Relaxed crystal structures

Ca2SnS4 (Cmmm), relaxed in r2SCAN+rVV10:
{"group": "Cmmm", "cell": {"a": 8.091, "b": 11.234, "c": 3.836}, "sites": [["Ca", "4e", 0.25, 0.25, 0], ["Sn", "2c", 0.5, 0, 0.5], ["S", "4g", 0.2807, 0, 0], ["S", "4j", 0, 0.2699, 0.5]]}

PbAl2S4 (I422), relaxed in r2SCAN+rVV10:
{"group": "I422", "cell": {"a": 7.376, "c": 5.887}, "sites": [["Pb", "2a", 0, 0, 0], ["Al", "4c", 0, 0.5, 0], ["S", "8j", 0.1643, 0.6643, 0.25]]}

PbAl2S4 (I4), relaxed in r2SCAN+rVV10:
{"group": "I4", "cell": {"a": 7.383, "c": 5.892}, "sites": [["Pb", "2a", 0, 0, 0.035], ["Al", "4b", 0, 0.5, 0.0048], ["S", "8c", 0.1633, 0.6648, 0.2548]]}

Na2WS4 (I-42m), relaxed in r2SCAN+rVV10:
{"group": "I-42m", "cell": {"a": 6.972, "c": 7.338}, "sites": [["W", "2a", 0, 0, 0], ["Na", "4c", 0, 0.5, 0], ["S", "8i", 0.1818, 0.1818, 0.1736]]}

Cs2WS4 (P3m1), relaxed in r2SCAN+rVV10:
{"group": "P3m1", "cell": {"a": 6.968, "c": 6.141}, "sites": [["W", "1a", 0, 0, 0], ["S", "1a", 0, 0, 0.3573], ["S", "3d", 0.1708, 0.8292, 0.8791], ["Cs", "1b", "1/3", "2/3", 0.3574], ["Cs", "1c", "2/3", "1/3", -0.2584]]}

BaAl2S4 (I422), relaxed in r2SCAN+rVV10:
{"group": "I422", "cell": {"a": 7.747, "c": 5.882}, "sites": [["Ba", "2a", 0, 0, 0], ["Al", "4c", 0, 0.5, 0], ["S", "8j", 0.1565, 0.6565, 0.25]]}

PbGa2S4 (I4), relaxed in r2SCAN+rVV10:
{"group": "I4", "cell": {"a": 7.353, "c": 5.975}, "sites": [["Pb", "2a", 0, 0, 0.034], ["Ga", "4b", 0, 0.5, -0.0069], ["S", "8c", 0.1662, 0.6671, 0.243]]}
